Relaxed structures from a DFT study of these cases:
- a 2-atom Ru cluster on Ru(0001), with a quarter layer of O in hcp hollows (2×2)
- a single Ru adatom on Ru(0001), with a quarter layer of O in hcp hollows (2×2)
- a 3-atom Ru cluster on Ru(0001), with a quarter layer of O in hcp hollows (2×2)

They can include metastable forms and reference structures, such as a clean host or a free molecule. Learned potentials proposed many of the starting structures, and made any amorphous part.

A slab (O4Ru65, net moment 5 μB), relaxed in r2SCAN+rVV10 with the first 32 atoms held:
69
Lattice="10.788 0 0 -5.394 9.3427 0 0 0 26" pbc="T T F"
Ru -0.004 1.56 2
Ru 2.693 1.56 2
Ru 5.39 1.56 2
Ru 8.087 1.56 2
Ru -1.353 3.896 2
Ru 1.344 3.896 2
Ru 4.041 3.896 2
Ru 6.738 3.896 2
Ru -2.701 6.231 2
Ru -0.004 6.231 2
Ru 2.693 6.231 2
Ru 5.39 6.231 2
Ru -4.05 8.567 2
Ru -1.353 8.567 2
Ru 1.344 8.567 2
Ru 4.041 8.567 2
Ru 1.344 0.781 4.126
Ru 4.041 0.781 4.126
Ru 6.738 0.781 4.126
Ru 9.435 0.781 4.126
Ru -0.004 3.117 4.126
Ru 2.693 3.117 4.126
Ru 5.39 3.117 4.126
Ru 8.087 3.117 4.126
Ru -1.353 5.453 4.126
Ru 1.344 5.453 4.126
Ru 4.041 5.453 4.126
Ru 6.738 5.453 4.126
Ru -2.701 7.788 4.126
Ru -0.004 7.788 4.126
Ru 2.693 7.788 4.126
Ru 5.39 7.788 4.126
Ru -0.006 1.561 6.217
Ru 5.387 1.562 6.216
Ru -2.7 6.23 6.224
Ru 2.691 6.233 6.217
Ru 2.693 1.533 6.259
Ru 8.085 1.533 6.268
Ru -1.335 3.908 6.265
Ru 1.321 3.909 6.26
Ru 4.065 3.909 6.259
Ru 6.716 3.907 6.269
Ru -0.006 6.209 6.266
Ru 5.394 6.209 6.274
Ru -4.028 8.575 6.274
Ru -1.374 8.58 6.269
Ru 1.367 8.582 6.268
Ru 4.02 8.579 6.269
Ru 2.714 3.104 8.313
Ru 8.1 3.114 8.272
Ru 0.005 7.778 8.273
Ru 5.39 7.788 8.275
Ru 1.422 0.725 8.379
Ru 3.959 0.737 8.369
Ru 6.816 0.736 8.365
Ru 9.35 0.729 8.37
Ru -0.035 3.168 8.399
Ru 5.387 3.21 8.369
Ru -1.286 5.414 8.367
Ru 4.129 5.414 8.379
Ru 6.664 5.397 8.368
Ru 1.285 5.453 8.399
Ru -2.69 7.88 8.368
Ru 2.695 7.889 8.37
O -0.029 1.486 9.547
O 5.394 1.557 9.498
O -2.707 6.235 9.502
O 2.745 6.29 9.547
Ru 1.488 3.811 10.292

A slab (O4Ru65, net moment 2.2 μB), relaxed in RPBE with the first 32 atoms held:
69
Lattice="10.788 0 0 -5.394 9.3427 0 0 0 26" pbc="T T F"
Ru -0.004 1.56 2
Ru 2.693 1.56 2
Ru 5.39 1.56 2
Ru 8.087 1.56 2
Ru -1.353 3.896 2
Ru 1.344 3.896 2
Ru 4.041 3.896 2
Ru 6.738 3.896 2
Ru -2.701 6.231 2
Ru -0.004 6.231 2
Ru 2.693 6.231 2
Ru 5.39 6.231 2
Ru -4.05 8.567 2
Ru -1.353 8.567 2
Ru 1.344 8.567 2
Ru 4.041 8.567 2
Ru 1.344 0.781 4.126
Ru 4.041 0.781 4.126
Ru 6.738 0.781 4.126
Ru 9.435 0.781 4.126
Ru -0.004 3.117 4.126
Ru 2.693 3.117 4.126
Ru 5.39 3.117 4.126
Ru 8.087 3.117 4.126
Ru -1.353 5.453 4.126
Ru 1.344 5.453 4.126
Ru 4.041 5.453 4.126
Ru 6.738 5.453 4.126
Ru -2.701 7.788 4.126
Ru -0.004 7.788 4.126
Ru 2.693 7.788 4.126
Ru 5.39 7.788 4.126
Ru 2.695 1.538 6.312
Ru 8.087 1.538 6.315
Ru -0.003 1.561 6.261
Ru 5.391 1.559 6.255
Ru -1.334 3.904 6.317
Ru 1.328 3.905 6.318
Ru 4.061 3.904 6.312
Ru 6.72 3.906 6.321
Ru -2.695 6.228 6.265
Ru -0.003 6.211 6.318
Ru 2.692 6.229 6.261
Ru 5.395 6.21 6.325
Ru -4.029 8.573 6.325
Ru -1.371 8.578 6.321
Ru 1.364 8.578 6.315
Ru 4.024 8.577 6.318
Ru 2.719 3.102 8.426
Ru 8.102 3.113 8.362
Ru 0.007 7.778 8.362
Ru 5.391 7.787 8.362
Ru 1.414 0.723 8.475
Ru 3.971 0.742 8.464
Ru 6.808 0.741 8.458
Ru 9.358 0.732 8.461
Ru -0.037 3.153 8.512
Ru 5.389 3.197 8.464
Ru -1.294 5.419 8.467
Ru 4.126 5.421 8.475
Ru 6.678 5.402 8.466
Ru 1.296 5.463 8.511
Ru -2.688 7.866 8.466
Ru 2.697 7.88 8.462
O -0.037 1.46 9.699
O 5.4 1.554 9.651
O -2.707 6.234 9.66
O 2.762 6.308 9.699
Ru 1.502 3.805 10.407

A slab (O4Ru65), relaxed in PBEsol with the first 32 atoms held:
69
Lattice="10.788 0 0 -5.394 9.3427 0 0 0 26" pbc="T T F"
Ru -0.004 1.56 2
Ru 2.693 1.56 2
Ru 5.39 1.56 2
Ru 8.087 1.56 2
Ru -1.353 3.896 2
Ru 1.344 3.896 2
Ru 4.041 3.896 2
Ru 6.738 3.896 2
Ru -2.701 6.231 2
Ru -0.004 6.231 2
Ru 2.693 6.231 2
Ru 5.39 6.231 2
Ru -4.05 8.567 2
Ru -1.353 8.567 2
Ru 1.344 8.567 2
Ru 4.041 8.567 2
Ru 1.344 0.781 4.126
Ru 4.041 0.781 4.126
Ru 6.738 0.781 4.126
Ru 9.435 0.781 4.126
Ru -0.004 3.117 4.126
Ru 2.693 3.117 4.126
Ru 5.39 3.117 4.126
Ru 8.087 3.117 4.126
Ru -1.353 5.453 4.126
Ru 1.344 5.453 4.126
Ru 4.041 5.453 4.126
Ru 6.738 5.453 4.126
Ru -2.701 7.788 4.126
Ru -0.004 7.788 4.126
Ru 2.693 7.788 4.126
Ru 5.39 7.788 4.126
Ru -0.003 1.561 6.211
Ru 5.387 1.561 6.208
Ru -2.698 6.229 6.218
Ru 2.692 6.229 6.211
Ru 2.691 1.548 6.252
Ru 8.084 1.538 6.252
Ru -1.334 3.906 6.263
Ru 1.328 3.905 6.259
Ru 4.051 3.903 6.252
Ru 6.718 3.907 6.258
Ru -0.004 6.209 6.263
Ru 5.399 6.209 6.264
Ru -4.026 8.57 6.264
Ru -1.372 8.579 6.258
Ru 1.362 8.581 6.252
Ru 4.02 8.579 6.252
Ru 6.808 0.741 8.341
Ru 9.352 0.732 8.34
Ru 8.103 3.111 8.261
Ru 0.009 7.777 8.261
Ru 5.388 7.789 8.258
Ru 2.693 7.885 8.34
Ru 1.412 0.711 8.36
Ru 3.962 0.742 8.354
Ru -0.082 3.11 8.402
Ru 2.737 3.092 8.375
Ru 5.384 3.205 8.354
Ru -1.27 5.405 8.361
Ru 4.136 5.429 8.361
Ru 6.679 5.393 8.351
Ru 1.311 5.523 8.402
Ru -2.679 7.869 8.351
O -0.035 1.421 9.533
O 5.393 1.558 9.479
O -2.692 6.226 9.478
O 2.798 6.327 9.533
Ru 1.477 3.818 10.131

A slab (O4Ru66, net moment 1.9 μB), relaxed in r2SCAN+rVV10 with the first 32 atoms held:
70
Lattice="10.788 0 0 -5.394 9.3427 0 0 0 26" pbc="T T F"
Ru -0.004 1.56 2
Ru 2.693 1.56 2
Ru 5.39 1.56 2
Ru 8.087 1.56 2
Ru -1.353 3.896 2
Ru 1.344 3.896 2
Ru 4.041 3.896 2
Ru 6.738 3.896 2
Ru -2.701 6.231 2
Ru -0.004 6.231 2
Ru 2.693 6.231 2
Ru 5.39 6.231 2
Ru -4.05 8.567 2
Ru -1.353 8.567 2
Ru 1.344 8.567 2
Ru 4.041 8.567 2
Ru 1.344 0.781 4.126
Ru 4.041 0.781 4.126
Ru 6.738 0.781 4.126
Ru 9.435 0.781 4.126
Ru -0.004 3.117 4.126
Ru 2.693 3.117 4.126
Ru 5.39 3.117 4.126
Ru 8.087 3.117 4.126
Ru -1.353 5.453 4.126
Ru 1.344 5.453 4.126
Ru 4.041 5.453 4.126
Ru 6.738 5.453 4.126
Ru -2.701 7.788 4.126
Ru -0.004 7.788 4.126
Ru 2.693 7.788 4.126
Ru 5.39 7.788 4.126
Ru 5.383 1.556 6.224
Ru -1.354 3.912 6.248
Ru 1.337 3.911 6.244
Ru -2.697 6.231 6.221
Ru 2.69 6.227 6.215
Ru -4.03 8.55 6.246
Ru 4.022 8.571 6.247
Ru 2.704 1.546 6.262
Ru 8.092 1.546 6.263
Ru -0.006 1.554 6.254
Ru 4.06 3.903 6.264
Ru 6.726 3.908 6.285
Ru -0.002 6.207 6.264
Ru 5.389 6.208 6.281
Ru -1.379 8.585 6.266
Ru 1.37 8.577 6.272
Ru 1.36 0.688 8.339
Ru 8.122 3.089 8.293
Ru -0.013 7.805 8.271
Ru 5.384 7.832 8.281
Ru 4.017 0.726 8.412
Ru 6.809 0.739 8.371
Ru 9.351 0.733 8.369
Ru -0.031 3.227 8.361
Ru 2.683 3.161 8.371
Ru 5.408 3.206 8.384
Ru -1.271 5.426 8.354
Ru 1.269 5.431 8.372
Ru 4.12 5.4 8.375
Ru 6.655 5.411 8.376
Ru -2.696 7.858 8.363
Ru 2.692 7.876 8.365
O -2.709 6.224 9.499
O 2.704 6.241 9.501
O 5.449 1.578 9.555
Ru 0.042 1.764 10.185
Ru 2.477 1.793 10.261
O 1.216 2.013 11.668

A slab (O4Ru66), relaxed in RPBE with the first 32 atoms held:
70
Lattice="10.788 0 0 -5.394 9.3427 0 0 0 26" pbc="T T F"
Ru -0.004 1.56 2
Ru 2.693 1.56 2
Ru 5.39 1.56 2
Ru 8.087 1.56 2
Ru -1.353 3.896 2
Ru 1.344 3.896 2
Ru 4.041 3.896 2
Ru 6.738 3.896 2
Ru -2.701 6.231 2
Ru -0.004 6.231 2
Ru 2.693 6.231 2
Ru 5.39 6.231 2
Ru -4.05 8.567 2
Ru -1.353 8.567 2
Ru 1.344 8.567 2
Ru 4.041 8.567 2
Ru 1.344 0.781 4.126
Ru 4.041 0.781 4.126
Ru 6.738 0.781 4.126
Ru 9.435 0.781 4.126
Ru -0.004 3.117 4.126
Ru 2.693 3.117 4.126
Ru 5.39 3.117 4.126
Ru 8.087 3.117 4.126
Ru -1.353 5.453 4.126
Ru 1.344 5.453 4.126
Ru 4.041 5.453 4.126
Ru 6.738 5.453 4.126
Ru -2.701 7.788 4.126
Ru -0.004 7.788 4.126
Ru 2.693 7.788 4.126
Ru 5.39 7.788 4.126
Ru 2.701 1.55 6.317
Ru 8.091 1.548 6.311
Ru -0.004 1.555 6.303
Ru 5.383 1.557 6.265
Ru -1.353 3.91 6.3
Ru 1.34 3.909 6.295
Ru 4.055 3.901 6.317
Ru 6.726 3.907 6.339
Ru -2.699 6.231 6.263
Ru -0.003 6.209 6.315
Ru 2.691 6.227 6.257
Ru 5.389 6.21 6.335
Ru -4.032 8.555 6.298
Ru -1.375 8.582 6.318
Ru 1.366 8.576 6.32
Ru 4.026 8.57 6.294
Ru 1.359 0.703 8.445
Ru 8.119 3.09 8.382
Ru -1.281 5.431 8.449
Ru -0.011 7.804 8.359
Ru 5.386 7.831 8.372
Ru 4.028 0.732 8.513
Ru 6.799 0.742 8.467
Ru 9.359 0.738 8.46
Ru 2.681 3.149 8.484
Ru -0.027 3.213 8.462
Ru 5.408 3.196 8.48
Ru 1.282 5.438 8.466
Ru 4.11 5.404 8.471
Ru 6.666 5.417 8.474
Ru -2.698 7.845 8.46
Ru 2.691 7.867 8.459
O 5.459 1.579 9.711
O -2.707 6.221 9.657
O 2.707 6.248 9.655
Ru 0.035 1.763 10.335
Ru 2.483 1.789 10.412
O 1.218 2.079 11.831

A slab (O4Ru66), relaxed in PBEsol with the first 32 atoms held:
70
Lattice="10.788 0 0 -5.394 9.3427 0 0 0 26" pbc="T T F"
Ru -0.004 1.56 2
Ru 2.693 1.56 2
Ru 5.39 1.56 2
Ru 8.087 1.56 2
Ru -1.353 3.896 2
Ru 1.344 3.896 2
Ru 4.041 3.896 2
Ru 6.738 3.896 2
Ru -2.701 6.231 2
Ru -0.004 6.231 2
Ru 2.693 6.231 2
Ru 5.39 6.231 2
Ru -4.05 8.567 2
Ru -1.353 8.567 2
Ru 1.344 8.567 2
Ru 4.041 8.567 2
Ru 1.344 0.781 4.126
Ru 4.041 0.781 4.126
Ru 6.738 0.781 4.126
Ru 9.435 0.781 4.126
Ru -0.004 3.117 4.126
Ru 2.693 3.117 4.126
Ru 5.39 3.117 4.126
Ru 8.087 3.117 4.126
Ru -1.353 5.453 4.126
Ru 1.344 5.453 4.126
Ru 4.041 5.453 4.126
Ru 6.738 5.453 4.126
Ru -2.701 7.788 4.126
Ru -0.004 7.788 4.126
Ru 2.693 7.788 4.126
Ru 5.39 7.788 4.126
Ru 5.381 1.557 6.22
Ru -1.355 3.911 6.241
Ru 1.339 3.911 6.238
Ru -2.698 6.231 6.216
Ru 2.69 6.227 6.21
Ru -4.032 8.55 6.237
Ru 4.024 8.571 6.239
Ru 2.704 1.549 6.256
Ru 8.092 1.548 6.253
Ru -0.006 1.554 6.25
Ru 4.057 3.902 6.255
Ru 6.727 3.906 6.275
Ru -0.002 6.209 6.254
Ru 5.388 6.21 6.271
Ru -1.377 8.584 6.258
Ru 1.368 8.576 6.261
Ru 1.358 0.685 8.325
Ru 8.122 3.087 8.283
Ru -0.033 3.228 8.348
Ru -1.276 5.43 8.338
Ru -2.696 7.849 8.348
Ru -0.013 7.805 8.26
Ru 5.384 7.832 8.27
Ru 2.691 7.871 8.348
Ru 4.022 0.727 8.399
Ru 6.802 0.74 8.352
Ru 9.353 0.734 8.354
Ru 2.685 3.164 8.367
Ru 5.408 3.201 8.368
Ru 1.275 5.438 8.355
Ru 4.116 5.401 8.358
Ru 6.661 5.414 8.359
O 5.451 1.579 9.536
O -2.709 6.22 9.483
O 2.708 6.242 9.483
Ru 0.045 1.755 10.153
Ru 2.474 1.789 10.233
O 1.218 2.042 11.627

A slab (O4Ru67), relaxed in r2SCAN+rVV10 with the first 32 atoms held:
71
Lattice="10.788 0 0 -5.394 9.3427 0 0 0 26" pbc="T T F"
Ru -0.004 1.56 2
Ru 2.693 1.56 2
Ru 5.39 1.56 2
Ru 8.087 1.56 2
Ru -1.353 3.896 2
Ru 1.344 3.896 2
Ru 4.041 3.896 2
Ru 6.738 3.896 2
Ru -2.701 6.231 2
Ru -0.004 6.231 2
Ru 2.693 6.231 2
Ru 5.39 6.231 2
Ru -4.05 8.567 2
Ru -1.353 8.567 2
Ru 1.344 8.567 2
Ru 4.041 8.567 2
Ru 1.344 0.781 4.126
Ru 4.041 0.781 4.126
Ru 6.738 0.781 4.126
Ru 9.435 0.781 4.126
Ru -0.004 3.117 4.126
Ru 2.693 3.117 4.126
Ru 5.39 3.117 4.126
Ru 8.087 3.117 4.126
Ru -1.353 5.453 4.126
Ru 1.344 5.453 4.126
Ru 4.041 5.453 4.126
Ru 6.738 5.453 4.126
Ru -2.701 7.788 4.126
Ru -0.004 7.788 4.126
Ru 2.693 7.788 4.126
Ru 5.39 7.788 4.126
Ru -0.01 1.559 6.214
Ru 5.386 1.56 6.225
Ru -2.706 6.229 6.214
Ru 2.684 6.228 6.236
Ru 5.409 6.218 6.246
Ru 4.038 8.592 6.245
Ru 2.695 1.542 6.282
Ru 8.087 1.527 6.272
Ru -1.331 3.91 6.271
Ru 1.329 3.901 6.251
Ru 4.056 3.874 6.258
Ru 6.71 3.915 6.271
Ru -0.008 6.217 6.252
Ru -4.038 8.575 6.28
Ru -1.367 8.58 6.281
Ru 1.331 8.592 6.258
Ru 8.092 3.121 8.276
Ru 2.682 3.161 8.292
Ru 4.06 5.373 8.328
Ru 0.028 7.758 8.292
Ru 2.632 7.846 8.328
Ru 1.429 0.743 8.38
Ru 3.963 0.738 8.377
Ru 6.808 0.759 8.371
Ru 9.377 0.767 8.41
Ru -0.009 3.202 8.373
Ru 5.404 3.19 8.371
Ru -1.282 5.408 8.373
Ru 1.275 5.414 8.367
Ru 6.695 5.412 8.41
Ru 5.401 7.796 8.37
Ru -2.693 7.883 8.379
O 0.048 1.593 9.547
O 5.379 1.554 9.508
O -2.647 6.261 9.547
Ru 2.751 6.268 10.252
Ru 5.176 6.257 10.351
Ru 3.955 8.373 10.351
O 3.921 6.943 11.784

A slab (O4Ru67), relaxed in RPBE with the first 32 atoms held:
71
Lattice="10.788 0 0 -5.394 9.3427 0 0 0 26" pbc="T T F"
Ru -0.004 1.56 2
Ru 2.693 1.56 2
Ru 5.39 1.56 2
Ru 8.087 1.56 2
Ru -1.353 3.896 2
Ru 1.344 3.896 2
Ru 4.041 3.896 2
Ru 6.738 3.896 2
Ru -2.701 6.231 2
Ru -0.004 6.231 2
Ru 2.693 6.231 2
Ru 5.39 6.231 2
Ru -4.05 8.567 2
Ru -1.353 8.567 2
Ru 1.344 8.567 2
Ru 4.041 8.567 2
Ru 1.344 0.781 4.126
Ru 4.041 0.781 4.126
Ru 6.738 0.781 4.126
Ru 9.435 0.781 4.126
Ru -0.004 3.117 4.126
Ru 2.693 3.117 4.126
Ru 5.39 3.117 4.126
Ru 8.087 3.117 4.126
Ru -1.353 5.453 4.126
Ru 1.344 5.453 4.126
Ru 4.041 5.453 4.126
Ru 6.738 5.453 4.126
Ru -2.701 7.788 4.126
Ru -0.004 7.788 4.126
Ru 2.693 7.788 4.126
Ru 5.39 7.788 4.126
Ru 2.696 1.543 6.335
Ru 8.09 1.532 6.322
Ru -0.006 1.559 6.254
Ru 5.39 1.56 6.267
Ru -1.333 3.907 6.318
Ru 1.334 3.898 6.298
Ru 4.055 3.879 6.312
Ru 6.716 3.912 6.322
Ru -2.703 6.23 6.254
Ru -0.007 6.221 6.298
Ru 2.688 6.228 6.281
Ru 5.408 6.221 6.296
Ru -4.043 8.571 6.338
Ru -1.365 8.578 6.335
Ru 1.337 8.587 6.312
Ru 4.042 8.588 6.296
Ru 8.094 3.121 8.364
Ru 2.683 3.159 8.381
Ru 4.06 5.38 8.432
Ru 0.027 7.759 8.381
Ru 2.64 7.84 8.432
Ru 1.423 0.747 8.477
Ru 3.975 0.743 8.475
Ru 6.798 0.764 8.469
Ru 9.388 0.771 8.512
Ru -0.009 3.193 8.467
Ru 5.405 3.176 8.469
Ru -1.289 5.411 8.467
Ru 1.282 5.417 8.459
Ru 6.706 5.417 8.513
Ru 5.396 7.792 8.485
Ru -2.691 7.873 8.477
O 0.053 1.603 9.7
O 5.379 1.553 9.668
O -2.635 6.259 9.7
Ru 2.731 6.253 10.392
Ru 5.183 6.242 10.502
Ru 3.948 8.383 10.502
O 3.907 6.933 11.954

A slab (O4Ru67), relaxed in PBEsol with the first 32 atoms held:
71
Lattice="10.788 0 0 -5.394 9.3427 0 0 0 26" pbc="T T F"
Ru -0.004 1.56 2
Ru 2.693 1.56 2
Ru 5.39 1.56 2
Ru 8.087 1.56 2
Ru -1.353 3.896 2
Ru 1.344 3.896 2
Ru 4.041 3.896 2
Ru 6.738 3.896 2
Ru -2.701 6.231 2
Ru -0.004 6.231 2
Ru 2.693 6.231 2
Ru 5.39 6.231 2
Ru -4.05 8.567 2
Ru -1.353 8.567 2
Ru 1.344 8.567 2
Ru 4.041 8.567 2
Ru 1.344 0.781 4.126
Ru 4.041 0.781 4.126
Ru 6.738 0.781 4.126
Ru 9.435 0.781 4.126
Ru -0.004 3.117 4.126
Ru 2.693 3.117 4.126
Ru 5.39 3.117 4.126
Ru 8.087 3.117 4.126
Ru -1.353 5.453 4.126
Ru 1.344 5.453 4.126
Ru 4.041 5.453 4.126
Ru 6.738 5.453 4.126
Ru -2.701 7.788 4.126
Ru -0.004 7.788 4.126
Ru 2.693 7.788 4.126
Ru 5.39 7.788 4.126
Ru -0.007 1.558 6.209
Ru 5.39 1.559 6.219
Ru 1.333 3.899 6.242
Ru 4.056 3.873 6.248
Ru -2.703 6.229 6.209
Ru -0.006 6.219 6.242
Ru 2.685 6.226 6.229
Ru 5.412 6.22 6.238
Ru 1.333 8.59 6.248
Ru 4.043 8.59 6.238
Ru 2.698 1.544 6.273
Ru 8.091 1.528 6.264
Ru -1.332 3.907 6.26
Ru 6.714 3.914 6.264
Ru -4.038 8.573 6.269
Ru -1.364 8.578 6.273
Ru 8.093 3.12 8.265
Ru 2.681 3.162 8.281
Ru 4.062 5.368 8.312
Ru 0.03 7.755 8.281
Ru 2.63 7.847 8.311
Ru 1.428 0.745 8.363
Ru 3.97 0.739 8.361
Ru 6.804 0.762 8.357
Ru 9.384 0.766 8.4
Ru -0.01 3.195 8.355
Ru 5.406 3.182 8.357
Ru -1.287 5.408 8.355
Ru 1.276 5.413 8.355
Ru 6.7 5.414 8.4
Ru 5.407 7.797 8.363
Ru -2.69 7.877 8.363
O 0.053 1.596 9.527
O 5.379 1.552 9.492
O -2.641 6.261 9.527
Ru 2.737 6.255 10.213
Ru 5.165 6.25 10.325
Ru 3.946 8.361 10.324
O 3.905 6.93 11.743
